Relaxed surfaces of Rh3Ga2Ge5 (I4/mmm)

Miller indices refer to the conventional cell with roughly a = 8.7 Å, c = 8.7 Å. A slab's termination, or an adsorbate's site, needn't be the most stable one. Unless it was free, the lattice is the bulk crystal's, which may come from another functional.

A (111) slab (12 Ga, 30 Ge and 18 Rh atoms), relaxed in RPBE:
60
Lattice="12.4258 0 0 6.0659 10.8446 0 0 0 21.9108" pbc="T T F"
Ge 0.225 0.132 7.338
Rh 2.411 1.414 8.084
Rh 10.438 1.393 8.132
Ge 12.636 5.129 8.11
Rh 6.311 8.43 8.132
Ge 10.645 8.524 8.11
Ge 14.522 8.516 8.064
Ga 4.832 0.928 8.379
Ga 3.169 3.764 8.379
Ga 9.753 3.784 8.392
Ga 8.063 6.664 8.392
Ge 8.065 0.914 8.49
Ge 4.735 6.593 8.49
Ge 12.656 2.533 8.732
Ge 8.389 9.809 8.732
Ge 16.696 9.792 8.802
Rh 10.542 6.182 8.901
Rh 14.743 6.172 8.952
Rh 12.584 9.854 8.952
Ge 6.468 3.793 9.727
Ge 12.631 7.408 9.706
Rh 6.504 1.335 10.546
Ge 2.334 1.369 10.54
Rh 4.34 5.025 10.546
Rh 8.552 5.016 10.502
Ge 10.688 1.358 10.586
Ge 6.403 8.665 10.586
Ga 11.113 4.717 10.937
Ga 9.542 7.397 10.937
Ge 14.246 4.688 10.955
Ga 15.751 7.436 10.974
Ge 11.046 10.145 10.955
Ga 14.179 10.116 10.974
Ge 8.538 2.63 11.324
Ge 6.464 6.168 11.324
Ge 4.467 2.619 11.371
Rh 12.723 2.653 11.365
Rh 8.527 9.808 11.365
Rh 16.74 9.817 11.409
Ge 0.333 0.195 12.184
Ge 12.661 7.425 12.205
Rh 12.709 4.979 12.958
Rh 10.55 8.661 12.958
Rh 14.751 8.651 13.01
Ge 8.596 5.041 13.109
Ge 6.571 1.455 13.179
Ge 4.478 5.024 13.179
Ge 11.162 3.074 13.421
Ge 8.132 8.24 13.421
Ga 3.632 0.224 13.532
Ga 9.474 0.205 13.519
Ga 1.968 3.06 13.532
Ga 4.804 8.169 13.519
Rh 4.39 2.575 13.827
Rh 8.788 2.595 13.779
Ge 10.771 6.317 13.847
Ge 14.648 6.309 13.801
Rh 6.555 6.403 13.779
Ge 12.657 9.704 13.801
Ge 6.576 3.857 14.573

A (111) slab with C added as an adsorbate (1 C, 12 Ga, 30 Ge and 18 Rh atoms), relaxed in RPBE with the first 33 atoms held:
61
Lattice="12.4258 0 0 6.0659 10.8446 0 0 0 21.9108" pbc="T T F"
Ge 0.225 0.132 6.088
Rh 2.411 1.414 6.834
Ge 14.522 8.516 6.814
Rh 10.438 1.393 6.882
Ge 12.636 5.129 6.86
Rh 6.311 8.43 6.882
Ge 10.645 8.524 6.86
Ga 4.832 0.928 7.129
Ga 3.169 3.764 7.129
Ga 9.753 3.784 7.142
Ga 8.063 6.664 7.142
Ge 8.065 0.914 7.24
Ge 4.735 6.593 7.24
Ge 12.656 2.533 7.482
Ge 8.389 9.809 7.482
Ge 16.696 9.792 7.552
Rh 10.542 6.182 7.651
Rh 14.743 6.172 7.702
Rh 12.584 9.854 7.702
Ge 6.468 3.793 8.477
Ge 12.631 7.408 8.456
Rh 6.504 1.335 9.296
Ge 2.334 1.369 9.29
Ge 10.688 1.358 9.336
Rh 4.34 5.025 9.296
Rh 8.552 5.016 9.252
Ge 6.403 8.665 9.336
Ga 11.113 4.717 9.687
Ge 14.246 4.688 9.705
Ga 9.542 7.397 9.687
Ga 15.751 7.436 9.724
Ge 11.046 10.145 9.705
Ga 14.179 10.116 9.724
Ge 4.479 2.604 10.137
Ge 8.533 2.634 10.081
Rh 12.739 2.643 10.134
Ge 6.479 6.168 10.09
Rh 8.567 9.785 10.054
Rh 16.739 9.808 10.171
Ge 12.655 7.431 10.959
Ge 0.244 0.241 11.056
Rh 12.706 4.994 11.714
Rh 10.536 8.675 11.702
Rh 14.726 8.656 11.774
Ge 6.585 1.458 11.928
Ge 4.486 5.034 11.909
Ge 8.576 5.03 11.867
C 7.719 10.291 12.127
Ge 11.174 3.072 12.171
Ga 9.482 0.197 12.286
Ga 1.993 3.109 12.287
Ga 4.797 8.167 12.273
Ga 3.452 0.29 12.434
Ge 8.042 8.378 12.379
Rh 8.809 2.587 12.528
Ge 14.653 6.313 12.546
Rh 6.537 6.386 12.542
Ge 12.614 9.72 12.53
Rh 4.415 2.595 12.587
Ge 10.751 6.335 12.565
Ge 6.59 3.846 13.328

A (111) slab with C added as an adsorbate (1 C, 12 Ga, 30 Ge and 18 Rh atoms), relaxed in RPBE with the first 33 atoms held:
61
Lattice="12.4258 0 0 6.0659 10.8446 0 0 0 21.9108" pbc="T T F"
Ge 0.225 0.132 6.088
Rh 2.411 1.414 6.834
Ge 14.522 8.516 6.814
Rh 10.438 1.393 6.882
Ge 12.636 5.129 6.86
Rh 6.311 8.43 6.882
Ge 10.645 8.524 6.86
Ga 4.832 0.928 7.129
Ga 3.169 3.764 7.129
Ga 9.753 3.784 7.142
Ga 8.063 6.664 7.142
Ge 8.065 0.914 7.24
Ge 4.735 6.593 7.24
Ge 12.656 2.533 7.482
Ge 8.389 9.809 7.482
Ge 16.696 9.792 7.552
Rh 10.542 6.182 7.651
Rh 14.743 6.172 7.702
Rh 12.584 9.854 7.702
Ge 6.468 3.793 8.477
Ge 12.631 7.408 8.456
Rh 6.504 1.335 9.296
Ge 2.334 1.369 9.29
Ge 10.688 1.358 9.336
Rh 4.34 5.025 9.296
Rh 8.552 5.016 9.252
Ge 6.403 8.665 9.336
Ga 11.113 4.717 9.687
Ge 14.246 4.688 9.705
Ga 9.542 7.397 9.687
Ga 15.751 7.436 9.724
Ge 11.046 10.145 9.705
Ga 14.179 10.116 9.724
Ge 4.463 2.618 10.137
Ge 8.535 2.616 10.086
Rh 12.708 2.657 10.126
Ge 6.45 6.172 10.086
Rh 8.523 9.794 10.126
Rh 16.708 9.798 10.109
Ge 12.667 7.429 10.956
Ge 0.411 0.241 11.105
Rh 12.723 5.004 11.714
Rh 10.578 8.661 11.714
Rh 14.756 8.654 11.747
Ge 8.593 5.039 11.845
Ge 6.557 1.471 11.93
Ge 4.485 5.005 11.93
Ge 11.149 3.112 12.173
Ge 8.159 8.211 12.173
C 17.522 10.276 12.203
Ga 3.618 0.213 12.293
Ga 1.953 3.054 12.293
Ga 9.66 0.256 12.469
Rh 8.76 2.616 12.536
Ge 14.712 6.326 12.504
Rh 6.56 6.368 12.536
Ga 4.939 8.306 12.469
Ge 12.703 9.752 12.504
Rh 4.37 2.563 12.591
Ge 10.761 6.311 12.59
Ge 6.556 3.845 13.34

A (111) slab with CH3 added as an adsorbate (1 C, 12 Ga, 30 Ge, 3 H and 18 Rh atoms), relaxed in RPBE with the first 33 atoms held:
64
Lattice="12.4258 0 0 6.0659 10.8446 0 0 0 21.9108" pbc="T T F"
Ge 0.225 0.132 6.088
Rh 2.411 1.414 6.834
Ge 14.522 8.516 6.814
Rh 10.438 1.393 6.882
Ge 12.636 5.129 6.86
Rh 6.311 8.43 6.882
Ge 10.645 8.524 6.86
Ga 4.832 0.928 7.129
Ga 3.169 3.764 7.129
Ga 9.753 3.784 7.142
Ga 8.063 6.664 7.142
Ge 8.065 0.914 7.24
Ge 4.735 6.593 7.24
Ge 12.656 2.533 7.482
Ge 8.389 9.809 7.482
Ge 16.696 9.792 7.552
Rh 10.542 6.182 7.651
Rh 14.743 6.172 7.702
Rh 12.584 9.854 7.702
Ge 6.468 3.793 8.477
Ge 12.631 7.408 8.456
Rh 6.504 1.335 9.296
Ge 2.334 1.369 9.29
Ge 10.688 1.358 9.336
Rh 4.34 5.025 9.296
Rh 8.552 5.016 9.252
Ge 6.403 8.665 9.336
Ga 11.113 4.717 9.687
Ge 14.246 4.688 9.705
Ga 9.542 7.397 9.687
Ga 15.751 7.436 9.724
Ge 11.046 10.145 9.705
Ga 14.179 10.116 9.724
Ge 4.467 2.62 10.123
Ge 8.537 2.634 10.08
Rh 12.723 2.654 10.109
Ge 6.466 6.165 10.08
Rh 8.527 9.809 10.109
Rh 16.737 9.816 10.161
Ge 0.331 0.195 10.928
Ge 12.65 7.418 10.973
Rh 12.691 4.984 11.701
Rh 10.545 8.643 11.7
Rh 14.747 8.649 11.765
Ge 6.565 1.442 11.926
Ge 4.463 5.025 11.926
Ge 8.669 5.084 11.871
Ge 11.153 3.105 12.186
Ge 8.155 8.218 12.186
Ga 3.631 0.206 12.294
Ga 9.461 0.203 12.284
Ga 1.952 3.072 12.296
Ga 4.796 8.159 12.283
Rh 8.781 2.597 12.529
Rh 6.553 6.395 12.529
Rh 4.382 2.57 12.574
Ge 14.62 6.308 12.574
Ge 12.642 9.68 12.573
Ge 10.785 6.325 12.808
Ge 6.583 3.86 13.283
C 10.781 6.325 14.826
H 10.8 5.293 15.198
H 9.888 6.845 15.195
H 11.681 6.854 15.166
